Relaxed point defects in TeTlScO6 (P321)

Each is one defect in a periodic cell, named by the atoms that it adds and removes. Nearby atoms may have rearranged, and its site needn't be the most stable one. Unless it was free, the lattice is the bulk crystal's, which may come from another functional.

O in place of one Te atom (O55Sc9Te8Tl9, charge -4), loosely relaxed in r2SCAN:
81
Lattice="8.9277 0 -4.952 -4.4639 7.7316 -4.952 4.4639 7.7316 4.952" pbc="T T T"
Sc 2.298 7.649 -7.67
Sc 5.511 9.643 -7.676
Sc 5.62 5.83 -7.634
O 4.457 4.217 -6.36
O 7.485 9.364 -6.409
O 1.531 9.51 -6.409
O 7.416 4.5 -6.286
O 0.191 6.804 -6.261
O 5.743 11.835 -6.305
O 3.067 6.943 -5.867
O 5.825 6.904 -5.869
O 4.452 9.29 -5.933
Tl 2.812 4.784 -4.962
Tl 7.319 2.827 -4.912
Tl -1.198 7.662 -4.859
Tl 7.849 7.74 -4.925
Tl 2.714 10.656 -4.911
Tl 7.252 12.74 -4.923
Te 4.461 7.739 -4.826
O 5.874 8.458 -3.763
O 3.156 8.637 -3.755
O 4.338 6.174 -3.733
O 4.903 1.007 -3.61
O 7.936 1.293 -3.588
O 5.71 3.647 -3.564
O 9.043 3.657 -3.579
O -1.333 5.711 -3.572
O 0.321 8.698 -3.579
O 9.233 8.784 -3.562
O -1.581 10.716 -3.58
O 10.107 11.446 -3.58
O 5.598 13.759 -3.559
O 3.025 3.069 -3.532
O 1.42 5.783 -3.456
O -2.783 7.872 -3.469
O 7.401 10.903 -3.538
O 1.104 11.353 -3.511
O 7.638 6.022 -3.45
O 4.274 11.361 -3.431
O 8.273 13.947 -3.433
Te 4.573 2.544 -2.487
Sc 5.836 5.475 -2.488
Sc 1.827 7.641 -2.508
Sc 5.745 10.103 -2.504
Te -0.063 10.221 -2.471
Te 8.935 10.353 -2.497
Sc 1.4 2.051 -2.426
Te -0.026 4.975 -2.424
Te 9.07 5.165 -2.428
Te 4.279 13.02 -2.398
Sc 11.108 7.714 -2.35
Sc 0.861 13.354 -2.289
O 10.354 9.547 -1.465
O 3.217 1.763 -1.407
O 4.534 4.166 -1.405
O 7.508 4.637 -1.384
O 0.251 6.613 -1.417
O 9.352 6.767 -1.357
O 1.37 9.42 -1.426
O 7.54 9.538 -1.417
O 5.575 11.951 -1.39
O 1.231 3.951 -1.343
O -0.044 11.732 -1.327
O 2.763 12.461 -1.309
O 3.161 6.839 -1.184
O 5.903 7.057 -1.188
O 4.347 9.341 -1.186
O 0.511 0.659 -0.675
Te 4.47 7.754 -0.137
Tl 2.809 4.768 0.021
Tl 7.864 7.724 0.014
Tl 2.733 10.646 -0.003
O 4.46 6.149 0.907
O 3.094 8.529 0.934
O 5.863 8.548 0.901
O 1.474 6.008 1.404
O 7.32 6.105 1.545
O 4.485 11.101 1.468
O 3.443 6.402 3.405
O 5.889 7.581 3.421
O 4.043 9.045 3.361

O in place of one Te atom (O55Sc9Te8Tl9, charge -6), loosely relaxed in r2SCAN:
81
Lattice="8.9277 0 -4.952 -4.4639 7.7316 -4.952 4.4639 7.7316 4.952" pbc="T T T"
Sc 5.767 5.562 -7.494
Sc 1.844 7.759 -7.412
Sc 5.666 10.136 -7.439
O 4.524 4.259 -6.357
O 7.426 4.611 -6.446
O 7.557 9.375 -6.403
O 4.339 9.078 -6.281
O 1.208 9.375 -6.292
O 0.255 6.717 -6.247
O 5.721 11.669 -6.226
O 3.133 6.802 -6.051
O 5.874 6.883 -5.969
Tl 2.964 11.011 -5.228
Te 4.462 7.734 -4.998
Tl 7.039 12.607 -5.007
Tl 7.345 2.951 -4.908
Tl 2.841 4.825 -4.945
Tl 7.917 7.701 -4.927
Tl -1.135 7.824 -4.927
O 7.516 0.694 -3.996
O 9.124 3.278 -3.91
O 4.366 6.163 -3.856
O 3.176 8.525 -3.877
O 5.85 8.542 -3.948
O 8.764 13.788 -3.916
O 7.248 5.904 -3.755
O -3.095 8.264 -3.758
O 2.964 3.124 -3.56
O 1.405 5.949 -3.569
O -1.374 5.969 -3.588
O -1.488 10.764 -3.585
O 10.143 11.379 -3.573
O 4.678 1.001 -3.536
O 0.288 8.7 -3.536
O 9.208 8.771 -3.458
O 7.449 10.904 -3.458
O 5.734 3.58 -3.384
O 1.205 11.294 -3.434
O 3.074 13.628 -3.41
O 4.549 11.265 -3.335
O 5.884 13.648 -3.33
O 8.199 5.483 -2.748
Sc 1.24 2.208 -2.552
Te -0.002 5.152 -2.528
Sc 1.926 7.726 -2.529
Te 4.419 2.533 -2.438
Sc 5.542 5.507 -2.369
Sc 10.725 7.605 -2.388
Sc 5.806 9.938 -2.425
Te -0.011 10.271 -2.445
Te 8.963 10.364 -2.432
Sc 1.229 13.141 -2.437
Te 4.463 12.85 -2.321
O 2.953 1.75 -1.45
O 1.236 4.112 -1.521
O 7.458 5.485 -1.543
O 0.283 6.714 -1.481
O 4.307 4.149 -1.368
O 1.374 9.415 -1.376
O 10.459 9.688 -1.441
O 7.598 9.561 -1.347
O -0.029 11.833 -1.33
O 2.939 12.303 -1.289
O 5.777 7.241 -1.235
O 5.691 11.83 -1.228
O 0.015 1.461 -1.144
O 3.182 6.901 -1.145
O 4.324 9.371 -1.053
O 1.499 14.671 -1.045
O 9.656 7.011 -0.9
Tl 7.853 7.549 -0.101
Te 4.435 7.754 0.008
Tl 2.723 10.566 0.028
Te 0.025 15.387 -0.034
Tl 2.456 4.816 0.197
O 4.526 6.128 0.985
O 5.939 8.427 1.026
O 1.464 6.352 1.109
O 3.24 8.633 1.198
O 4.437 11.282 1.367
O 3.391 6.747 3.654

O in place of one Te atom (O55Sc9Te8Tl9, charge +3, atomic moments summing to 0.9 μB), loosely relaxed in r2SCAN:
81
Lattice="8.9277 0 -4.952 -4.4639 7.7316 -4.952 4.4639 7.7316 4.952" pbc="T T T"
Te 4.487 7.75 -9.862
Sc 5.786 5.471 -7.468
Sc 1.972 7.67 -7.418
Sc 5.652 9.844 -7.352
O 7.439 4.56 -6.386
O 0.297 6.731 -6.403
O 1.462 9.422 -6.39
O 7.455 9.553 -6.393
O 4.486 4.242 -6.319
O 5.842 6.99 -6.09
O 3.126 6.828 -5.925
O 4.418 9.22 -5.888
Tl 7.221 2.846 -5.059
Tl 7.759 7.787 -5.14
Tl -1.072 7.704 -4.973
Tl 2.75 4.797 -4.917
Te 4.506 7.617 -4.856
Tl 7.265 12.526 -4.892
Tl 2.726 10.468 -4.812
O 7.82 5.813 -3.924
O -2.975 8.452 -3.899
O 4.546 6.025 -3.817
O 5.972 8.298 -3.792
O 8.814 13.938 -3.797
O 7.811 1.026 -3.707
O 3.237 8.495 -3.717
O 4.854 0.99 -3.624
O -1.373 5.899 -3.577
O 0.277 8.785 -3.569
O 7.438 10.743 -3.568
O 10.07 11.243 -3.57
O 1.156 11.384 -3.553
O 5.863 13.654 -3.582
O 3.057 3.121 -3.524
O 5.9 3.559 -3.519
O 1.43 5.948 -3.5
O 4.443 11.255 -3.526
O 9.079 5.578 -3.392
O 8.868 8.41 -3.135
Te 4.577 2.539 -2.507
Te 0.021 5.125 -2.491
Sc 6.002 5.444 -2.477
Sc 10.898 7.705 -2.459
Sc 5.717 9.946 -2.49
Te -0.075 10.352 -2.514
Te 4.454 12.877 -2.488
Sc 1.279 13.257 -2.493
Sc 1.361 2.238 -2.444
Sc 1.835 7.756 -2.423
Te 8.875 10.372 -2.352
O 8.698 3.802 -2.091
O 8.843 7.461 -2.019
O 10.044 4.114 -1.649
O 4.675 4.16 -1.46
O 0.214 6.754 -1.489
O 10.35 9.514 -1.49
O -0.143 11.982 -1.464
O 3.169 1.763 -1.439
O 1.273 9.553 -1.374
O 5.682 11.854 -1.427
O 2.931 12.342 -1.426
O 1.217 4.113 -1.344
O 7.692 4.396 -1.304
O 7.457 9.689 -1.258
O -0.115 1.567 -1.104
O 3.139 6.803 -1.103
O 4.366 9.242 -1.113
O 1.347 14.754 -1.105
O 5.886 6.889 -0.989
O 11.943 6.932 -0.929
Tl 2.958 4.736 -0.119
Te 4.415 7.702 0.001
Tl 2.813 10.658 -0.018
Tl 7.741 7.846 0.067
O 1.157 6.228 0.956
O 3.024 8.604 1.009
O 5.778 8.434 1.131
O 4.206 6.207 1.198
O 2.87 3.143 1.368
O 7.539 5.989 1.398
O 4.518 11.245 1.417

O in place of one Te atom (O55Sc9Te8Tl9, charge +1, atomic moments summing to 0.8 μB), loosely relaxed in r2SCAN:
81
Lattice="8.9277 0 -4.952 -4.4639 7.7316 -4.952 4.4639 7.7316 4.952" pbc="T T T"
Te 4.467 7.767 -9.842
Sc 5.744 5.478 -7.434
Sc 1.891 7.703 -7.395
Sc 5.777 10.159 -7.24
O 4.462 4.146 -6.384
O 1.41 9.504 -6.42
O 7.43 4.607 -6.277
O 0.244 6.747 -6.325
O 5.785 11.77 -6.223
O 3.176 6.823 -6.014
O 5.921 6.964 -6.004
O 4.404 9.242 -5.976
Tl 7.143 2.827 -5.034
Tl 2.783 4.797 -4.958
Tl 7.853 7.85 -5.016
Tl 7.213 12.583 -5.024
Tl -1.153 7.745 -4.907
Te 4.512 7.661 -4.925
Tl 2.816 10.486 -4.848
O 8.809 13.892 -3.851
O 7.602 0.908 -3.813
O 4.425 6.092 -3.838
O 5.907 8.371 -3.818
O -3.073 8.503 -3.809
O 3.195 8.496 -3.81
O 5.609 3.593 -3.679
O 1.242 11.394 -3.66
O 10.025 6.137 -3.607
O 0.317 8.771 -3.61
O 9.256 8.757 -3.609
O 7.433 10.839 -3.561
O 2.932 3.105 -3.549
O -1.387 5.941 -3.493
O 1.411 5.907 -3.483
O 4.431 11.271 -3.494
O 10.194 11.332 -3.537
O 5.85 13.702 -3.493
O 7.69 6.254 -3.315
O 8.273 3.453 -2.871
O 8.97 5.863 -2.678
Sc 5.825 5.434 -2.554
Sc 1.283 2.213 -2.463
Te 4.466 2.546 -2.526
Sc 1.854 7.714 -2.476
Sc 10.912 7.78 -2.52
Sc 5.778 9.979 -2.508
Te 8.925 10.297 -2.53
Te 0.048 10.355 -2.549
Te 4.463 12.906 -2.457
Sc 1.294 13.285 -2.487
Te -0.003 5.14 -2.424
O 7.512 3.971 -1.927
O 4.555 4.171 -1.482
O 9.243 6.74 -1.542
O -1.312 9.518 -1.482
O 1.456 9.548 -1.502
O 10.295 9.451 -1.46
O 0.077 11.938 -1.483
O 3.087 1.784 -1.431
O 0.266 6.744 -1.405
O 7.548 9.442 -1.448
O 5.664 11.847 -1.386
O 2.94 12.362 -1.414
O 1.217 4.114 -1.319
O 3.107 6.845 -1.066
O 12.065 6.968 -1.062
O 4.458 9.229 -1.124
O 1.386 14.793 -1.076
O -0.1 1.618 -1.05
O 5.862 6.812 -1.008
Tl 2.895 4.77 -0.082
Te 4.461 7.696 -0.014
Tl 7.768 7.761 0.01
Tl 2.813 10.664 -0.033
O 3.183 8.666 1.048
O 5.848 8.36 1.13
O 4.202 6.194 1.178
O 2.961 3.177 1.378
O 7.549 5.962 1.379
O 9.206 8.7 1.369
O 4.453 11.26 1.479

O in place of one Te atom (O55Sc9Te8Tl9, charge +5, atomic moments summing to 0.9 μB), loosely relaxed in r2SCAN:
81
Lattice="8.9277 0 -4.952 -4.4639 7.7316 -4.952 4.4639 7.7316 4.952" pbc="T T T"
Sc 5.797 5.488 -7.459
Sc 2.008 7.669 -7.471
Sc 5.665 9.598 -7.361
O 5.314 11.645 -6.593
O 0.343 6.711 -6.446
O 1.498 9.448 -6.405
O 7.45 9.563 -6.373
O 4.465 4.245 -6.312
O 7.426 4.586 -6.34
O 5.789 7.175 -6.229
O 3.095 6.853 -5.942
O 4.368 9.293 -5.809
Tl 7.72 7.759 -5.165
Tl 7.214 2.824 -5.056
Tl -0.998 7.669 -5.012
Tl 2.694 4.803 -4.915
Te 4.468 7.625 -4.876
Te -4.407 7.75 -4.934
Tl 7.383 12.538 -4.832
Tl 2.636 10.39 -4.719
O -2.885 8.434 -3.998
O 7.878 5.732 -3.887
O 4.531 5.987 -3.923
O 5.985 8.184 -3.78
O 8.819 13.986 -3.751
O 4.92 1.008 -3.656
O 7.955 1.088 -3.659
O 3.251 8.458 -3.665
O 3.068 3.087 -3.564
O -1.364 5.911 -3.552
O 0.283 8.809 -3.569
O 7.473 10.678 -3.582
O 4.413 11.23 -3.558
O 10.083 11.275 -3.564
O 1.085 11.431 -3.603
O 5.898 13.608 -3.614
O 5.918 3.584 -3.506
O 1.424 5.958 -3.468
O 9.06 8.296 -3.264
O 9.014 5.793 -3.174
Te 4.592 2.547 -2.521
Te 0.019 5.124 -2.462
Sc 5.874 5.495 -2.48
Sc 11.095 7.715 -2.513
Sc 5.722 9.913 -2.525
Te -0.094 10.368 -2.506
Te 4.471 12.855 -2.525
Sc 1.27 13.29 -2.534
Sc 1.372 2.255 -2.437
Sc 1.819 7.76 -2.382
Te 8.908 10.397 -2.349
O 8.899 7.464 -2.167
O 8.474 3.845 -2
O 3.197 1.741 -1.467
O 4.625 4.174 -1.482
O 10.345 9.47 -1.51
O 5.695 11.816 -1.467
O -0.139 12.004 -1.458
O 2.935 12.357 -1.464
O 0.224 6.749 -1.436
O 1.292 9.603 -1.405
O 1.21 4.106 -1.318
O 7.519 9.555 -1.333
O -0.156 1.522 -1.168
O 7.655 4.604 -1.246
O 3.163 6.781 -1.105
O 4.427 9.238 -1.132
O 1.345 14.704 -1.116
O 5.889 6.865 -0.921
O 11.927 6.947 -0.864
Tl 2.962 4.708 -0.102
Tl 2.839 10.719 -0.05
Te 4.411 7.723 -0.005
Tl 7.705 7.884 0.181
O 3.025 8.7 0.937
O 1.146 6.142 1.062
O 5.757 8.418 1.175
O 4.061 6.314 1.295
O 2.813 3.165 1.429
O 7.558 5.999 1.384
O 4.517 11.256 1.434

O in place of one Te atom (O55Sc9Te8Tl9, charge -1, atomic moments summing to 0.8 μB), loosely relaxed in r2SCAN:
81
Lattice="8.9277 0 -4.952 -4.4639 7.7316 -4.952 4.4639 7.7316 4.952" pbc="T T T"
Sc 5.707 5.788 -7.563
Sc 2.182 7.699 -7.581
Sc 5.536 9.807 -7.569
O 4.379 4.359 -6.493
O 7.385 4.604 -6.356
O 7.454 9.407 -6.435
O 1.49 9.47 -6.429
O 5.746 11.85 -6.35
O 0.251 6.788 -6.318
O 3.134 6.951 -5.932
O 5.87 6.956 -5.892
O 4.503 9.346 -5.85
Tl 2.807 10.616 -4.968
Tl 7.41 2.861 -4.948
Tl 2.81 4.826 -4.929
Tl -1.201 7.717 -4.941
Tl 7.851 7.787 -4.912
Tl 7.238 12.568 -4.948
Te 4.488 7.728 -4.826
O 4.361 6.138 -3.769
O 3.174 8.611 -3.755
O 5.902 8.392 -3.725
O -1.581 10.716 -3.655
O 4.891 0.98 -3.627
O 3.013 3.07 -3.572
O 5.759 3.595 -3.573
O 9.037 3.715 -3.58
O -1.351 5.916 -3.559
O 0.27 8.662 -3.579
O 7.392 10.852 -3.609
O 1.173 11.252 -3.597
O 10.093 11.487 -3.633
O 8.342 14.024 -3.572
O 8.081 1.255 -3.461
O 1.407 5.882 -3.466
O -2.954 7.981 -3.503
O 9.256 8.825 -3.523
O 4.399 11.334 -3.471
O 5.806 13.706 -3.52
O 7.635 6.071 -3.438
Sc 1.237 13.09 -2.58
Sc 1.279 2.199 -2.48
Te 4.541 2.527 -2.52
Sc 5.833 5.447 -2.477
Sc 1.849 7.693 -2.473
Sc 5.74 10.034 -2.48
Te -0.09 10.219 -2.529
Te 8.917 10.435 -2.509
Te -0.028 5.103 -2.43
Te 9.05 5.242 -2.422
Sc 10.949 7.958 -2.395
Te 4.433 12.962 -2.42
O 3.098 1.662 -1.506
O -0.088 11.84 -1.514
O 1.205 4.049 -1.363
O 4.495 4.118 -1.43
O 7.52 4.637 -1.386
O 0.274 6.686 -1.368
O 1.329 9.479 -1.435
O 7.541 9.604 -1.423
O 10.286 9.677 -1.416
O 5.668 11.911 -1.375
O 2.902 12.381 -1.378
O 9.352 6.808 -1.317
O 3.18 6.826 -1.156
O 5.913 7.015 -1.108
O 4.393 9.312 -1.118
O 1.179 14.587 -1.071
Te 4.472 7.72 -0.069
Tl 2.766 4.817 0.019
Tl 7.834 7.782 -0.01
Tl 2.741 10.639 -0.014
O 3.076 8.556 0.938
O 4.408 6.135 1.007
O 5.833 8.436 1.076
O 4.455 11.242 1.422
O 7.49 6.017 1.462
O 1.537 6.068 1.517
O 3.989 9.266 3.428
O 3.395 6.692 3.639
O 4.419 7.355 4.343

O in place of one Te atom (O55Sc9Te8Tl9, charge -3, atomic moments summing to 0.8 μB), loosely relaxed in r2SCAN:
81
Lattice="8.9277 0 -4.952 -4.4639 7.7316 -4.952 4.4639 7.7316 4.952" pbc="T T T"
Sc 5.501 9.638 -7.675
Sc 2.201 7.744 -7.587
Sc 5.784 5.782 -7.545
O 4.442 4.284 -6.431
O 7.463 9.342 -6.442
O 1.511 9.528 -6.41
O 7.417 4.515 -6.305
O 0.213 6.817 -6.275
O 5.697 11.781 -6.341
O 4.432 9.275 -5.956
O 3.077 6.928 -5.879
O 5.852 6.899 -5.831
Tl 2.814 4.79 -4.954
Tl 7.197 12.686 -4.983
Tl 7.301 2.815 -4.916
Tl -1.21 7.664 -4.868
Tl 7.856 7.747 -4.924
Tl 2.72 10.666 -4.904
Te 4.461 7.742 -4.826
O 5.869 8.48 -3.767
O 3.147 8.643 -3.768
O 4.33 6.185 -3.728
O 4.877 1.014 -3.606
O 7.902 1.243 -3.607
O 9.002 3.625 -3.585
O 5.689 3.65 -3.578
O -1.28 5.728 -3.571
O 0.31 8.681 -3.591
O 9.229 8.8 -3.568
O -1.597 10.695 -3.597
O 7.4 10.953 -3.563
O 10.128 11.466 -3.601
O 3.005 3.077 -3.538
O 7.627 6.021 -3.455
O -2.839 7.786 -3.463
O 1.101 11.347 -3.516
O 5.716 13.744 -3.509
O 1.447 5.786 -3.442
O 4.305 11.373 -3.442
O 8.362 14.044 -3.408
Te 4.547 2.561 -2.49
Sc 5.823 5.479 -2.487
Sc 1.837 7.646 -2.499
Sc 5.745 10.104 -2.496
Te -0.074 10.209 -2.489
Te 8.943 10.383 -2.525
Sc 1.389 2.049 -2.425
Te 0.012 4.973 -2.416
Te 9.041 5.148 -2.442
Te 4.311 13.02 -2.396
Sc 11.094 7.709 -2.339
Sc 0.884 13.334 -2.282
O 10.347 9.57 -1.478
O 3.204 1.762 -1.409
O 4.52 4.173 -1.408
O 7.486 4.631 -1.388
O 0.268 6.609 -1.403
O 1.354 9.42 -1.432
O 7.551 9.58 -1.438
O 5.579 11.945 -1.373
O 1.234 3.941 -1.325
O 9.348 6.741 -1.348
O -0.067 11.724 -1.347
O 2.784 12.467 -1.317
O 3.163 6.832 -1.167
O 5.9 7.062 -1.185
O 4.339 9.337 -1.184
O 0.512 0.649 -0.674
Te 4.469 7.752 -0.124
Tl 2.814 4.769 0.03
Tl 7.853 7.739 -0.011
Tl 2.75 10.643 -0.015
O 4.457 6.156 0.939
O 3.092 8.528 0.947
O 5.868 8.545 0.903
O 1.469 5.99 1.421
O 7.373 6.102 1.527
O 4.495 11.103 1.474
O 5.882 7.566 3.431
O 4.042 9.031 3.368
O 3.427 6.389 3.475

O in place of one Te atom (O55Sc9Te8Tl9, charge -5, atomic moments summing to 0.9 μB), loosely relaxed in r2SCAN:
81
Lattice="8.9277 0 -4.952 -4.4639 7.7316 -4.952 4.4639 7.7316 4.952" pbc="T T T"
Sc 5.78 5.596 -7.513
Sc 1.873 7.771 -7.415
Sc 5.723 10.083 -7.445
O 4.52 4.317 -6.378
O 7.441 4.665 -6.415
O 0.256 6.747 -6.272
O 4.254 9.151 -6.259
O 1.384 9.539 -6.336
O 5.587 11.518 -6.075
O 3.118 6.829 -6.044
O 5.855 6.939 -5.988
Tl 3.019 10.806 -5.105
Tl 6.991 12.628 -5.081
Tl 2.831 4.8 -4.97
Te 4.453 7.744 -4.998
Tl 7.352 2.985 -4.879
Tl 7.982 7.6 -4.853
Tl -1.151 7.787 -4.928
O 7.511 0.701 -4.003
O 9.159 3.265 -3.888
O 3.147 8.622 -3.928
O 5.819 8.551 -3.94
O 8.753 13.787 -3.923
O 4.309 6.213 -3.841
O -3.108 8.245 -3.765
O 1.417 5.922 -3.6
O -1.357 5.961 -3.602
O 0.336 8.702 -3.621
O -1.466 10.809 -3.592
O 4.702 1.013 -3.475
O 2.955 3.125 -3.547
O 5.66 3.635 -3.455
O 7.234 5.775 -3.53
O 9.236 8.835 -3.45
O 7.462 10.945 -3.491
O 1.295 11.276 -3.54
O 4.476 11.279 -3.401
O 5.866 13.673 -3.368
Sc 1.949 7.694 -2.553
Sc 1.273 2.214 -2.517
Te 0.011 5.144 -2.534
O 8.124 5.269 -2.506
Sc 5.839 9.98 -2.469
Te 0.036 10.25 -2.51
Sc 1.242 13.155 -2.481
Te 4.437 2.58 -2.431
Sc 10.709 7.676 -2.376
Te 8.974 10.422 -2.444
Te 4.447 12.89 -2.358
Sc 5.457 5.529 -2.332
O 1.245 4.113 -1.505
O 0.332 6.716 -1.517
O -1.315 9.348 -1.515
O 1.442 9.425 -1.454
O 3.01 1.746 -1.428
O 10.444 9.726 -1.406
O 0.003 11.83 -1.428
O 4.3 4.158 -1.35
O 7.308 5.047 -1.333
O 7.599 9.629 -1.349
O 5.676 11.848 -1.309
O 2.944 12.309 -1.321
O -0.006 1.435 -1.163
O 3.254 6.91 -1.19
O 5.876 7.204 -1.206
O 4.413 9.37 -1.066
O 1.472 14.654 -1.06
O 9.577 6.973 -0.952
Tl 7.872 7.643 -0.065
Te 4.483 7.762 -0.007
Tl 2.749 10.566 0.008
Te 0.005 15.372 -0.04
Tl 2.332 4.852 0.265
O 4.498 6.151 0.995
O 5.955 8.435 1.049
O 3.225 8.619 1.136
O 1.31 6.392 1.157
O 4.448 11.262 1.383
O 1.259 11.411 1.38
O 7.526 5.918 1.505
O 3.333 6.731 3.665

Sc in place of one O atom (O53Sc10Te9Tl9, charge +1), loosely relaxed in r2SCAN:
81
Lattice="8.9277 0 -4.952 -4.4639 7.7316 -4.952 4.4639 7.7316 4.952" pbc="T T T"
Sc 5.731 5.542 -7.524
Sc 1.923 7.663 -7.456
Sc 5.784 9.712 -7.501
O 4.487 4.242 -6.395
O 1.38 9.398 -6.394
O 7.569 9.462 -6.417
O 7.416 4.619 -6.35
O 0.332 6.741 -6.15
O 5.914 7.121 -6.131
O 3.209 6.917 -6.028
O 4.467 9.385 -5.957
Tl 7.129 12.294 -5.326
Tl 7.223 2.848 -5.04
Tl 7.859 7.712 -4.969
Tl 2.895 4.829 -4.909
Tl -1.142 7.746 -4.939
Te 4.549 7.725 -4.937
Tl 2.62 10.41 -4.921
O 7.62 0.821 -3.88
O 4.507 6.126 -3.881
O -3.064 8.281 -3.869
O 8.774 13.839 -3.943
O 5.954 8.399 -3.83
O 3.236 8.557 -3.806
O 9.03 3.33 -3.704
O 3.002 3.047 -3.593
O 7.551 5.795 -3.601
O 0.311 8.767 -3.619
O 1.201 11.339 -3.602
O 10.167 11.347 -3.566
O 4.76 0.945 -3.526
O 5.764 3.543 -3.51
O -1.37 5.949 -3.548
O 1.432 5.897 -3.513
O 9.151 8.746 -3.545
O 7.406 10.864 -3.523
O 4.427 11.391 -3.474
O -1.555 10.928 -3.44
O 3.149 13.698 -3.434
O 5.738 13.651 -3.387
Te 9.057 5.006 -2.802
Te 4.489 2.529 -2.494
Te -0.009 5.127 -2.474
Sc 1.88 7.683 -2.489
Sc 10.72 7.742 -2.477
Sc 5.747 10.005 -2.52
Te 0.037 10.295 -2.497
Te 8.901 10.371 -2.52
Sc 1.291 13.228 -2.497
Sc 1.293 2.24 -2.439
Sc 5.837 5.438 -2.393
Te 4.465 12.89 -2.159
O 4.478 4.139 -1.452
O 1.431 9.462 -1.466
O 10.27 9.535 -1.453
O 3.088 1.774 -1.409
O 1.238 4.125 -1.395
O 0.266 6.734 -1.446
O 7.49 9.647 -1.411
O 0.168 11.852 -1.412
O 12.092 6.933 -1.26
O 2.91 12.321 -1.28
O 7.35 4.507 -1.155
O 3.198 6.834 -1.168
O 9.135 6.881 -1.217
O 5.696 11.809 -1.243
O -0.045 1.561 -1.072
O 5.912 7.026 -1.064
O 4.409 9.294 -1.084
O 1.413 14.745 -1.137
Tl 2.861 4.789 -0.065
Sc 8.873 5.303 -0.036
Te 4.448 7.706 -0.022
Tl 7.71 8.095 0.018
Tl 2.763 10.546 0.041
O 4.387 6.111 1.041
O 5.805 8.418 1.145
O 3.096 8.53 1.056
O 1.383 6.066 1.18
O 4.439 11.234 1.456
Te 4.415 7.651 4.88

Sc in place of one O atom (O53Sc10Te9Tl9, charge +3), loosely relaxed in r2SCAN:
81
Lattice="8.9277 0 -4.952 -4.4639 7.7316 -4.952 4.4639 7.7316 4.952" pbc="T T T"
Sc 5.796 5.746 -7.747
Sc 5.649 9.937 -7.565
Sc 1.934 7.687 -7.357
O 5.451 11.857 -6.462
O 1.453 9.511 -6.362
O 7.418 9.603 -6.437
O 4.606 4.357 -6.296
O 0.35 6.682 -6.31
O 7.437 4.654 -6.199
O 4.384 9.23 -6.075
O 3.206 6.821 -5.88
O 5.925 6.869 -5.92
Tl 7.049 12.5 -5.091
Tl -1.057 7.722 -4.975
Tl 7.965 8.082 -5.046
Tl 2.868 10.686 -4.954
Tl 7.405 2.572 -4.95
Tl 2.611 4.844 -4.896
Sc 5.928 5.026 -4.91
Te 4.526 7.787 -4.871
O 8.704 13.698 -3.986
O 6.007 8.545 -3.938
O 7.69 0.683 -3.848
O 3.248 8.6 -3.757
O 4.692 6.174 -3.734
O -3.074 8.038 -3.688
O 4.878 1.051 -3.578
O 8.794 3.448 -3.585
O 1.244 11.285 -3.561
O 3.021 3.171 -3.518
O 5.733 3.678 -3.456
O -1.254 5.982 -3.49
O 0.263 8.687 -3.508
O 9.243 8.837 -3.493
O 7.484 10.957 -3.498
O 4.547 11.257 -3.532
O 5.906 13.67 -3.496
O -0.01 3.579 -3.422
O 1.473 5.983 -3.375
Te -0.056 10.327 -2.554
Te 8.713 5.249 -2.546
Sc 10.757 7.718 -2.456
Te 8.989 10.443 -2.458
Te 4.489 12.872 -2.476
Sc 1.332 13.177 -2.542
Sc 1.347 2.278 -2.435
Te 4.497 2.544 -2.444
Te 0.045 5.171 -2.358
Sc 1.905 7.811 -2.392
Sc 5.844 9.938 -2.388
Sc 5.391 5.597 -1.791
O -0.141 11.966 -1.567
O 3.105 1.632 -1.501
O 9.195 6.777 -1.363
O 10.409 9.599 -1.424
O 5.682 11.825 -1.37
O 2.97 12.313 -1.441
O 4.314 4.026 -1.251
O 1.224 4.123 -1.302
O 7.214 4.733 -1.275
O 0.321 6.752 -1.27
O 1.246 9.531 -1.346
O 7.66 9.686 -1.325
O 3.38 6.847 -1.22
O 12.123 6.851 -1.222
O 5.965 7.473 -1.235
O 4.278 9.436 -1.064
O 1.483 14.608 -1.069
O 0.12 1.466 -1.008
Te 0.037 15.284 -0.055
Te 4.509 7.868 0.005
Tl 2.782 10.683 0.02
Tl 2.711 4.899 0.134
Tl 7.89 7.795 0.053
O 4.703 6.097 0.747
O 3.133 8.522 1.1
O 5.892 8.518 1.126
O 2.895 3.017 1.279
O 1.432 5.986 1.446
O 7.591 5.983 1.428
O 1.313 11.451 1.441
